Relaxed surfaces of Zr6AlO (R-3)

Miller indices refer to the conventional cell with roughly a = 8.5 Å, c = 7.7 Å. A slab's termination, or an adsorbate's site, needn't be the most stable one. Unless it was free, the lattice is the bulk crystal's, which may come from another functional.

A (02-21) slab (4 Al, 4 O and 24 Zr atoms), relaxed in r2SCAN with the first 12 atoms held:
32
Lattice="7.0656 0 0 -1.9832 6.7815 0 0 0 27.681" pbc="T T F"
Zr 1.404 0.671 11.816
Zr -0.762 2.854 12.409
O 6.291 0.581 12.462
Zr 4.295 5.089 12.516
Zr 4.112 0.49 13.109
Zr 2.233 3.061 13.564
Al 0 5.295 14.117
Zr 6.815 0.748 14.669
Zr 4.936 3.319 15.124
Zr 2.771 5.502 15.717
Zr 2.745 0.955 15.824
O 2.758 3.228 15.771
Al 6.996 0.087 7.954
Zr 4.776 2.263 8.113
Zr 2.987 4.823 8.674
O 0.85 4.755 9.038
Zr 2.786 0.218 9.132
Zr 0.784 2.547 9.268
Zr -1.316 4.609 9.776
Zr 5.593 0.46 10.343
Al 3.511 2.691 10.784
Zr 1.289 4.888 11.359
Zr 0.607 3.179 16.365
Zr -1.304 5.699 16.82
Al 5.529 1.134 17.34
Zr 3.304 3.293 18.006
Zr 1.298 6.075 18.427
Zr 0.984 1.269 18.898
Zr -0.855 3.657 18.877
O -0.845 5.893 19.158
Zr 4.043 5.688 19.585
Zr 4.827 1.461 20.057
